Relaxed structures: C2/c Nb2O5(100) on P42/mnm ZnF2(101)

1 cell of Nb2O5(100) on 1 of ZnF2(101), with [010] along [010]; the film is strained by +1.6% and −3.8% in the plane and +0.8% along its normal. The learned potential PET-MAD placed the film on the substrate, for up to three pairs of terminations. DFT then relaxed up to 6 Å on each side of the interface, with the rest of the substrate held and the rest of the film rigid, and the same atoms of each slab alone.

The interface (28 F, 12 Nb, 30 O and 14 Zn atoms), relaxed in r2SCAN+rVV10:
84
Lattice="4.683 0 0 0 5.6338 0 0 0 50.4" pbc="T T F"
F 0.94 0.797 7.272
F 1.398 3.614 7.27
Zn 2.195 2.051 8.056
Zn 0.142 4.866 8.059
F 3.269 0.369 8.729
F 3.755 3.182 8.729
F 1.424 1.882 9.901
F 0.917 4.696 9.901
Zn 2.375 0.238 10.596
Zn 4.647 3.054 10.597
F 3.765 1.421 11.391
F 3.259 4.24 11.39
F 1.418 0.152 12.421
F 0.924 2.969 12.421
Zn 0 1.331 13.209
Zn 2.341 4.148 13.209
F 3.265 2.51 13.998
F 3.76 5.327 13.998
F 0.924 1.228 15.024
F 1.418 4.045 15.024
Zn 2.341 2.407 15.813
Zn 0 5.224 15.813
F 3.265 0.769 16.601
F 3.76 3.585 16.601
F 1.418 2.304 17.628
F 0.924 5.121 17.628
Zn 2.341 0.665 18.416
Zn 0 3.482 18.416
F 3.76 1.844 19.204
F 3.265 4.661 19.204
F 1.436 0.574 20.236
F 0.906 3.39 20.235
Zn 4.664 1.738 21.008
Zn 2.361 4.555 21.007
F 3.808 0.071 21.815
F 3.217 2.889 21.815
F 0.869 1.704 22.819
F 1.475 4.52 22.819
Zn 0.06 0.048 23.633
Zn 2.284 2.865 23.634
F 3.133 1.072 24.344
F 3.895 3.888 24.343
O 1.453 2.754 25.447
O 0.891 5.571 25.447
Nb 2.257 0.932 26.312
Nb 0.087 3.749 26.312
O 3.725 2.298 26.637
O 3.303 5.115 26.637
O 1.563 1.275 28.052
O 0.781 4.092 28.053
O 3.768 0.368 29.372
O 3.26 3.186 29.372
Nb 2.292 1.713 29.767
Nb 0.053 4.529 29.768
O 0.844 2.654 30.633
O 1.501 5.472 30.633
O 3.183 1.563 31.685
O 3.847 4.378 31.687
Nb 4.63 2.489 32.548
Nb 2.398 5.307 32.547
O 0.923 1.033 32.943
O 1.424 3.849 32.94
O 3.102 0.131 34.269
O 3.927 2.95 34.269
O 1.421 2.055 35.595
O 0.925 4.873 35.596
Nb 2.4 0.601 35.987
Nb 4.629 3.419 35.987
O 3.181 4.348 36.85
O 3.846 1.534 36.851
O 1.506 0.429 37.903
O 0.841 3.248 37.901
Nb 0.049 1.366 38.758
Nb 2.299 4.181 38.756
O 3.265 2.719 39.172
O 3.763 5.538 39.169
O 0.77 1.767 40.49
O 1.569 4.586 40.485
O 3.379 0.524 42.185
O 3.633 3.339 42.183
Nb 0.154 1.89 42.265
Nb 2.18 4.707 42.262
O 0.993 0.25 43.118
O 1.337 3.067 43.123

The strained slab of C2/c Nb2O5(100) alone (12 Nb and 30 O atoms), relaxed in r2SCAN+rVV10:
42
Lattice="4.683 0 0 0 5.6338 0 0 0 30.72" pbc="T T F"
O 0.98 0.03 6.514
O 1.369 2.846 6.514
Nb 2.187 1.164 7.364
Nb 0.161 3.98 7.365
O 3.653 2.541 7.473
O 3.382 5.359 7.471
O 1.562 1.3 9.145
O 0.786 4.117 9.146
O 3.76 0.357 10.458
O 3.27 3.175 10.457
Nb 2.296 1.706 10.862
Nb 0.052 4.522 10.863
O 0.85 2.652 11.726
O 1.5 5.47 11.726
O 3.184 1.56 12.779
O 3.849 4.375 12.781
Nb 4.631 2.487 13.642
Nb 2.4 5.304 13.641
O 0.925 1.031 14.037
O 1.425 3.846 14.034
O 3.104 0.129 15.363
O 3.928 2.948 15.363
O 1.422 2.052 16.689
O 0.927 4.87 16.69
Nb 2.402 0.598 17.081
Nb 4.63 3.416 17.081
O 3.848 1.532 17.945
O 3.183 4.345 17.944
O 1.507 0.426 18.997
O 0.843 3.245 18.995
Nb 0.051 1.363 19.852
Nb 2.301 4.179 19.85
O 3.266 2.717 20.266
O 3.764 5.535 20.263
O 0.772 1.765 21.584
O 1.571 4.583 21.579
O 3.381 0.521 23.279
O 3.635 3.337 23.277
Nb 0.156 1.887 23.359
Nb 2.182 4.705 23.356
O 0.995 0.247 24.212
O 1.338 3.065 24.218
